Relaxed surfaces of BaPd7ClF15 (Pm)

Miller indices refer to the conventional cell with roughly a = 7.2 Å, b = 6.9 Å, c = 7.1 Å, beta = 87.0°. A slab's termination, or an adsorbate's site, needn't be the most stable one. Unless it was free, the lattice is the bulk crystal's, which may come from another functional.

A (11-1) slab (3 Ba, 3 Cl, 45 F and 21 Pd atoms), relaxed in r2SCAN with the first 24 atoms held:
72
Lattice="9.9644 0 0 -4.7463 8.9333 0 0 0 27.5554" pbc="T T F"
F 2.932 6.104 12.033
Pd 1.668 7.941 12.129
F 0.39 1.536 12.179
Pd -0.835 3.354 12.2
Cl -2.329 5.296 12.255
F 5.051 0.691 12.376
F -2.337 8.446 13.017
F 0.749 4.346 13.168
Pd -4.528 8.587 13.243
Pd 2.859 4.15 13.26
F 3.239 8.905 13.347
F 4.951 3.887 13.491
F 0.517 7.661 13.936
F 7.942 3.051 14.112
Pd 3.974 0.433 14.254
F 2.74 2.237 14.407
Pd 6.58 4.843 14.42
F 5.364 6.701 14.425
F 0.056 0.887 15.067
Pd 7.815 1.208 15.203
F 3.004 5.025 15.187
Ba 0.569 5.645 15.349
F 5.596 1.368 15.428
F -1.954 5.925 15.522
F 8.341 2.543 8.127
F -0.817 5.161 8.438
F 5.626 3.514 8.54
F 1.186 7.116 8.462
Pd 7.394 4.242 8.63
F -1.713 7.58 8.737
Cl 3.155 1.514 8.837
Pd -0.111 8.691 8.79
F 6.166 1.013 9.027
Pd 8.173 0.868 9.261
Pd 0.957 5.32 9.339
F 0.221 0.536 9.446
F 6.297 5.86 9.512
F 3.003 5.03 9.617
F 0.444 3.723 10.379
F 3.019 8.253 10.44
Pd 1.614 1.477 10.539
Pd -1.982 6.66 10.49
Pd 4.355 6.139 10.561
Ba 5.293 2.839 10.992
F -0.12 7.084 11.113
F 7.672 2.24 11.244
F 5.561 7.32 11.524
F 2.836 2.626 11.624
F 2.875 0.024 16.21
Pd 1.651 1.675 16.321
F 0.596 3.321 16.25
F 5.598 4.285 16.26
Pd 4.414 6.139 16.268
Cl 2.912 8.052 16.464
F 7.464 2.362 17.163
F 5.862 7.328 17.171
Pd 5.286 2.457 17.28
Pd -2.046 7.006 17.473
F 3.038 2.92 17.668
F 0.082 6.898 17.702
F -0.072 1.47 18.168
Pd -1.018 3.229 18.219
F -2.005 4.938 18.319
F 4.111 5.446 18.339
F 5.049 0.725 18.446
Pd 2.367 4.593 18.651
Pd 1.188 7.967 18.978
F 0.578 3.916 19.211
F -2.637 7.899 19.302
Ba 4.837 8.153 19.329
F 1.98 6.256 19.676
F 2.475 8.915 20.105
